Relaxed structures from a DFT study of Al substituting for Si at the coincidence interface of Si-terminated CoSi2(111) with Si-terminated 3C-SiC(111)

They can include metastable forms and reference structures, such as a clean host or a free molecule. Learned potentials proposed many of the starting structures, and made any amorphous part.

A slab (AlC52Co36Si123, net moment 12.7 μB), relaxed in r2SCAN with the first 53 atoms held:
212
Lattice="11.2757 0 0 -5.6379 9.765 0 0 0 33.52" pbc="T T F"
Si 0.004 0 13.895
Si 6.061 1.487 14.012
Si 0.769 2.977 14.017
Si 3.901 3.776 14.012
Si 6.963 4.503 14.012
Si -1.332 5.278 14.03
Si 1.738 5.97 14.03
Si -3.438 7.615 14.017
Si -0.395 8.283 14.03
Si 2.681 8.939 14.017
Si 2.999 0.852 14.07
Si 9.044 2.168 14.07
Si 4.882 6.745 14.07
C 9.593 0.386 14.632
C 1.181 1.268 14.632
C -0.994 3.494 14.591
C 2.13 4.197 14.561
C -3.062 5.826 14.561
C 3.115 7.154 14.591
C 6.151 8.112 14.632
C -2.11 8.883 14.591
C 0.944 9.508 14.561
C 4.352 2.074 14.696
C 7.309 2.729 14.696
C 5.264 4.963 14.696
C 0.004 6.51 14.671
Si 5.642 3.255 16.244
Si 0.004 0 16.348
Si -1.45 3.329 16.417
Si 2.08 3.745 16.365
Si -3.429 6.095 16.365
Si 3.485 6.842 16.417
Si -2.024 9.36 16.417
Si 1.361 9.69 16.365
Si 0.004 6.51 16.596
Co 0.56 2.131 16.913
Co 3.724 2.077 16.869
Co 7.621 2.183 16.869
Co 5.58 5.505 16.869
Co -4.067 8.218 16.913
Co 3.518 9.182 16.913
Co -1.726 5.23 17.536
Co 1.977 5.653 17.536
Co -0.24 8.648 17.536
Si 2.005 0.775 17.835
Si 9.608 1.346 17.835
Si 5.312 7.645 17.835
Si 5.624 1.184 17.851
Si 0.259 4.25 17.872
Si 3.857 4.306 17.851
Si 7.444 4.276 17.851
Si -2.081 7.419 17.872
Si 1.834 7.861 17.872
Si 0.004 0 6.5
Si 3.04 0.754 6.5
Si 6.073 1.503 6.508
Si 9.109 2.253 6.5
Si 0.872 3.01 6.499
Si 3.908 3.757 6.508
Si 6.943 4.505 6.508
Si -1.298 5.259 6.495
Si 1.738 6.008 6.495
Si 4.776 6.759 6.5
Si -3.462 7.508 6.499
Si -0.429 8.263 6.495
Si 2.601 9.013 6.499
C 9.542 0.498 7.092
C 1.304 1.256 7.092
C 4.339 2.004 7.104
C 7.377 2.752 7.105
C -0.865 3.507 7.09
C 2.173 4.26 7.101
C 5.209 5.009 7.105
C -3.03 5.756 7.101
C 0.004 6.51 7.089
C 3.038 7.26 7.09
C 6.079 8.011 7.092
C -2.163 8.764 7.09
C 0.868 9.514 7.101
Si 9.54 0.494 8.995
Si 1.302 1.26 8.995
Si 4.335 2.006 9.008
Si 7.377 2.749 9.008
Si -0.866 3.507 8.993
Si 2.171 4.265 9.005
Si 5.213 5.011 9.008
Si -3.025 5.756 9.005
Si 0.004 6.51 8.993
Si 3.039 7.259 8.993
Si 6.083 8.011 8.995
Si -2.162 8.765 8.993
Si 0.864 9.51 9.005
C 4.766 0.251 9.621
C 7.804 0.991 9.616
C -0.442 1.755 9.595
C 2.599 2.515 9.616
C 5.642 3.255 9.615
C 8.681 3.999 9.621
C 0.433 4.761 9.608
C 3.478 5.516 9.621
C 6.522 6.26 9.616
C -1.726 7.013 9.608
C 1.304 7.757 9.608
C 4.344 8.502 9.595
C -3.891 9.274 9.595
Si 4.756 0.255 11.525
Si 7.801 0.972 11.515
Si -0.453 1.754 11.487
Si 2.584 2.527 11.515
Si 5.642 3.255 11.507
Si 8.683 3.988 11.525
Si 0.425 4.761 11.507
Si 3.486 5.523 11.525
Si 6.539 6.268 11.515
Si -1.722 7.02 11.507
Si 1.308 7.75 11.507
Si 4.351 8.493 11.487
Si -3.887 9.284 11.487
C 0.004 0 12.039
C 3.018 0.794 12.144
C 6.059 1.5 12.122
C 9.085 2.214 12.144
C 0.829 3.007 12.112
C 3.913 3.772 12.122
C 6.954 4.494 12.122
C -1.302 5.266 12.13
C 1.734 6.001 12.13
C 4.822 6.758 12.144
C -3.443 7.547 12.112
C -0.421 8.263 12.13
C 2.625 8.976 12.112
Si 0.166 2.145 19.317
Si 3.762 2.14 19.305
Si 7.558 2.186 19.304
Si 5.621 5.449 19.304
Si -3.853 8.561 19.318
Si 3.712 8.837 19.314
Si 1.883 5.37 19.683
Si -1.911 5.475 19.682
Si 0.077 8.714 19.682
Co 1.95 0.965 20.086
Co 5.69 1.146 20.13
Co 9.483 1.202 20.088
Co -0.033 4.307 20.147
Co 3.793 4.281 20.128
Co 7.472 4.36 20.12
Co 5.508 7.609 20.088
Co -1.879 7.662 20.142
Co 1.953 7.587 20.158
Si 0.01 0.006 20.922
Si 7.6 0.07 20.945
Si 1.904 3.166 20.936
Si 7.437 6.551 20.935
Si 3.822 0.05 20.996
Si 5.654 3.265 20.968
Si 9.35 3.281 20.992
Si 3.781 6.444 21.004
Si 0.017 6.519 21.003
Si 9.431 1.11 22.449
Si 1.904 1.065 22.456
Si 5.664 1.101 22.486
Si -0.01 4.347 22.476
Si 3.778 4.327 22.486
Si 7.541 4.363 22.466
Si -1.867 7.588 22.473
Si 1.907 7.598 22.494
Si 5.626 7.607 22.45
Co 0.012 0.003 23.226
Co 7.555 0.007 23.222
Co 1.838 3.269 23.204
Co 5.708 3.29 23.243
Co -3.754 6.531 23.213
Co -1.847 9.714 23.247
Co -1.875 3.273 23.257
Co 0.015 6.514 23.253
Co 3.771 6.5 23.265
Si 0.003 2.173 24.04
Si 7.542 2.168 24.046
Si 5.656 5.441 24.046
Si -3.744 8.691 24.04
Si 3.778 8.677 24.041
Al 3.769 2.173 24.065
Si -1.871 5.444 24.059
Si 1.885 5.42 24.061
Si 0.035 8.681 24.061
Si 0.014 0.004 25.542
Si 7.538 0.003 25.54
Si 1.889 3.258 25.544
Si -3.745 6.52 25.534
Si -1.864 3.264 25.557
Si 5.653 3.26 25.574
Si 0.017 6.514 25.552
Si 3.768 6.514 25.562
Si -1.858 9.764 25.565
Co 0.013 2.17 26.326
Co 7.532 2.169 26.33
Co -1.873 5.438 26.349
Co 5.658 5.434 26.33
Co -3.75 8.683 26.325
Co 3.776 8.688 26.329
Co 3.77 2.178 26.436
Co 1.892 5.423 26.351
Co 0.03 8.685 26.351
Si 1.885 1.081 26.995
Si 5.661 1.084 27.01
Si 9.412 1.092 26.987
Si 0.006 4.343 26.998
Si 7.533 4.342 26.988
Si 3.777 4.357 27.009
Si -1.861 7.609 26.997
Si 1.902 7.594 27.008
Si 5.65 7.601 26.985

A slab (AlC52Co36Si123, net moment 12.7 μB), relaxed in r2SCAN with the first 53 atoms held:
212
Lattice="11.2757 0 0 -5.6379 9.765 0 0 0 33.52" pbc="T T F"
Si 0.004 0 13.895
Si 6.061 1.487 14.012
Si 0.769 2.977 14.017
Si 3.901 3.776 14.012
Si 6.963 4.503 14.012
Si -1.332 5.278 14.03
Si 1.738 5.97 14.03
Si -3.438 7.615 14.017
Si -0.395 8.283 14.03
Si 2.681 8.939 14.017
Si 2.999 0.852 14.07
Si 9.044 2.168 14.07
Si 4.882 6.745 14.07
C 9.593 0.386 14.632
C 1.181 1.268 14.632
C -0.994 3.494 14.591
C 2.13 4.197 14.561
C -3.062 5.826 14.561
C 3.115 7.154 14.591
C 6.151 8.112 14.632
C -2.11 8.883 14.591
C 0.944 9.508 14.561
C 4.352 2.074 14.696
C 7.309 2.729 14.696
C 5.264 4.963 14.696
C 0.004 6.51 14.671
Si 5.642 3.255 16.244
Si 0.004 0 16.348
Si -1.45 3.329 16.417
Si 2.08 3.745 16.365
Si -3.429 6.095 16.365
Si 3.485 6.842 16.417
Si -2.024 9.36 16.417
Si 1.361 9.69 16.365
Si 0.004 6.51 16.596
Co 0.56 2.131 16.913
Co 3.724 2.077 16.869
Co 7.621 2.183 16.869
Co 5.58 5.505 16.869
Co -4.067 8.218 16.913
Co 3.518 9.182 16.913
Co -1.726 5.23 17.536
Co 1.977 5.653 17.536
Co -0.24 8.648 17.536
Si 2.005 0.775 17.835
Si 9.608 1.346 17.835
Si 5.312 7.645 17.835
Si 5.624 1.184 17.851
Si 0.259 4.25 17.872
Si 3.857 4.306 17.851
Si 7.444 4.276 17.851
Si -2.081 7.419 17.872
Si 1.834 7.861 17.872
Si 0.004 0 6.5
Si 3.04 0.754 6.5
Si 6.073 1.503 6.508
Si 9.109 2.253 6.5
Si 0.872 3.01 6.5
Si 3.908 3.757 6.508
Si 6.943 4.505 6.508
Si -1.298 5.259 6.495
Si 1.738 6.008 6.495
Si 4.776 6.759 6.5
Si -3.462 7.508 6.499
Si -0.429 8.264 6.495
Si 2.601 9.013 6.5
C 9.542 0.498 7.092
C 1.304 1.256 7.092
C 4.339 2.004 7.105
C 7.377 2.753 7.105
C -0.865 3.507 7.09
C 2.173 4.26 7.101
C 5.21 5.009 7.105
C -3.03 5.757 7.101
C 0.004 6.51 7.089
C 3.039 7.26 7.09
C 6.079 8.012 7.092
C -2.163 8.764 7.09
C 0.868 9.514 7.101
Si 9.54 0.495 8.995
Si 1.302 1.26 8.995
Si 4.335 2.006 9.008
Si 7.377 2.749 9.008
Si -0.866 3.507 8.993
Si 2.171 4.265 9.005
Si 5.213 5.011 9.008
Si -3.025 5.756 9.005
Si 0.004 6.51 8.994
Si 3.039 7.259 8.993
Si 6.083 8.012 8.995
Si -2.162 8.765 8.993
Si 0.864 9.51 9.005
C 4.766 0.251 9.622
C 7.804 0.991 9.616
C -0.442 1.755 9.595
C 2.599 2.515 9.616
C 5.642 3.255 9.615
C 8.681 3.999 9.622
C 0.433 4.761 9.608
C 3.478 5.516 9.622
C 6.522 6.26 9.616
C -1.726 7.013 9.608
C 1.304 7.757 9.608
C 4.344 8.502 9.595
C -3.891 9.274 9.595
Si 4.756 0.255 11.525
Si 7.801 0.972 11.515
Si -0.453 1.754 11.487
Si 2.584 2.527 11.515
Si 5.642 3.255 11.507
Si 8.683 3.988 11.525
Si 0.425 4.761 11.507
Si 3.486 5.523 11.525
Si 6.539 6.268 11.515
Si -1.722 7.02 11.507
Si 1.308 7.75 11.507
Si 4.351 8.493 11.487
Si -3.887 9.284 11.487
C 0.004 0 12.04
C 3.018 0.794 12.144
C 6.059 1.5 12.122
C 9.085 2.214 12.145
C 0.829 3.007 12.112
C 3.913 3.772 12.122
C 6.954 4.494 12.122
C -1.302 5.266 12.13
C 1.734 6.001 12.13
C 4.822 6.758 12.145
C -3.443 7.547 12.112
C -0.421 8.263 12.13
C 2.624 8.977 12.112
Si 0.164 2.144 19.316
Si 3.759 2.139 19.303
Si 7.552 2.184 19.303
Si 5.616 5.446 19.304
Si -3.857 8.557 19.317
Si 3.706 8.832 19.316
Si 1.871 5.367 19.684
Si -1.923 5.469 19.684
Si 0.062 8.706 19.684
Co 1.947 0.962 20.084
Co 5.684 1.14 20.126
Co 9.478 1.203 20.084
Co 3.785 4.281 20.124
Co 7.457 4.353 20.125
Co 5.503 7.605 20.084
Co -0.039 4.298 20.153
Co 1.941 7.583 20.153
Co -1.891 7.657 20.153
Si 0.004 0.002 20.894
Si 7.595 0.066 20.938
Si 1.901 3.162 20.937
Si 7.43 6.544 20.937
Si 3.816 0.047 20.998
Si 5.642 3.259 20.969
Si 9.337 3.281 20.997
Si 3.773 6.446 20.996
Si 0.004 6.512 21.008
Si 1.901 1.06 22.448
Si 9.421 1.109 22.448
Si 5.617 7.598 22.448
Si 5.658 1.097 22.475
Si 0.002 4.33 22.489
Si 3.77 4.326 22.474
Si 7.51 4.346 22.475
Si -1.876 7.607 22.489
Si 1.899 7.596 22.489
Co 0.009 0.001 23.173
Co 7.542 0.007 23.213
Co 1.885 3.238 23.212
Co -3.764 6.523 23.212
Co 3.789 0.007 23.259
Co -1.886 3.272 23.259
Co 5.646 3.257 23.252
Co 0.008 6.511 23.258
Co 3.76 6.489 23.258
Si -0.001 2.178 24.04
Si 3.763 2.17 24.042
Si 7.528 2.17 24.043
Si 5.646 5.431 24.042
Si -3.74 8.686 24.041
Si 3.764 8.669 24.04
Si -1.881 5.442 24.057
Si 1.877 5.41 24.057
Si 0.026 8.681 24.058
Si 7.529 0.006 25.527
Si 1.891 3.25 25.527
Si -3.755 6.511 25.527
Al 0.009 0.001 25.569
Si -1.873 3.267 25.555
Si 5.646 3.255 25.561
Si 0.01 6.51 25.553
Si 3.759 6.504 25.555
Si -1.859 9.761 25.556
Co 0.014 2.229 26.35
Co 3.769 2.174 26.327
Co 7.522 2.17 26.328
Co -1.888 5.438 26.35
Co 5.65 5.423 26.327
Co 1.887 5.404 26.35
Co -3.702 8.648 26.35
Co 0.028 8.69 26.351
Co 3.715 8.656 26.351
Si 1.904 1.087 26.977
Si 5.646 1.091 26.993
Si 9.396 1.1 26.98
Si 3.774 4.339 26.991
Si 7.522 4.337 26.992
Si -0.01 4.381 27.019
Si -1.827 7.592 27.019
Si 1.863 7.559 27.02
Si 5.641 7.581 26.978
